Relaxed structures from a DFT study of gaseous GeCl2(C2H4); name: dichloro(ethylene)germanium

They can include metastable forms and fragments. An ion may have rearranged or come apart. Learned potentials proposed many of the starting structures.

The neutral form of GeCl2(C2H4) (2 C, 2 Cl, 1 Ge and 4 H atoms, singlet), relaxed in ωB97X-D3(BJ):
9
pbc="F F F"
Ge -0.386 -0.608 -1.71
Cl 1.775 -1.008 -1.867
Cl -0.364 1.559 -2.113
C -0.831 -0.087 0.959
C 0.489 0.102 0.93
H -1.52 0.702 0.675
H -1.263 -1.022 1.302
H 0.919 1.04 0.596
H 1.181 -0.678 1.227

The cation of GeCl2(C2H4) (2 C, 2 Cl, 1 Ge and 4 H atoms, charge +1, doublet), relaxed in ωB97X-D3(BJ):
9
pbc="F F F"
Ge -1.085 0.793 0.629
Cl -1.893 1.628 -1.114
Cl -2.212 -0.792 1.407
C 0.597 -0.711 -0.605
C 1.04 0.203 0.321
H 0.488 -0.441 -1.651
H 0.333 -1.722 -0.312
H 1.444 1.16 -0.006
H 1.287 -0.118 1.331

The anion of GeCl2(C2H4) (2 C, 2 Cl, 1 Ge and 4 H atoms, charge -1, doublet), relaxed in ωB97X-D3(BJ):
9
pbc="F F F"
Ge -1.037 -1.157 0.488
Cl 0.354 -2.494 1.787
Cl -0.487 -2.043 -1.575
C -0.109 1.387 -0.571
C 0.368 0.366 0.347
H -0.787 2.164 -0.23
H -0.058 1.216 -1.641
H 0.486 0.713 1.378
H 1.27 -0.152 0.018

The neutral form of GeCl(C2H4) (2 C, 1 Cl, 1 Ge and 4 H atoms, doublet), relaxed in ωB97X-D3(BJ):
8
pbc="F F F"
Ge 1.162 -1.134 -0.419
Cl -0.565 -2.53 -0.386
C -0.17 0.678 -0.562
C 0.063 0.419 0.79
H -1.063 0.308 -1.05
H 0.4 1.44 -1.082
H -0.646 -0.156 1.373
H 0.818 0.975 1.335

The cation of GeCl(C2H4) (2 C, 1 Cl, 1 Ge and 4 H atoms, charge +1, singlet), relaxed in ωB97X-D3(BJ):
8
pbc="F F F"
Ge 1.297 -0.445 1.371
Cl -0.064 -1.953 1.891
C -0.501 0.808 -0.098
C 0.118 -0.025 -0.954
H -1.399 0.506 0.434
H -0.163 1.834 0.033
H 0.974 0.302 -1.538
H -0.261 -1.027 -1.139

The anion of GeCl(C2H4) (2 C, 1 Cl, 1 Ge and 4 H atoms, charge -1, singlet), relaxed in ωB97X-D3(BJ):
8
pbc="F F F"
Ge 1.133 -1.016 -0.403
Cl -0.601 -2.626 -0.378
C -0.088 0.573 -0.659
C 0.178 0.292 0.804
H -1.09 0.367 -1.025
H 0.339 1.486 -1.072
H -0.649 -0.099 1.388
H 0.778 1.023 1.345
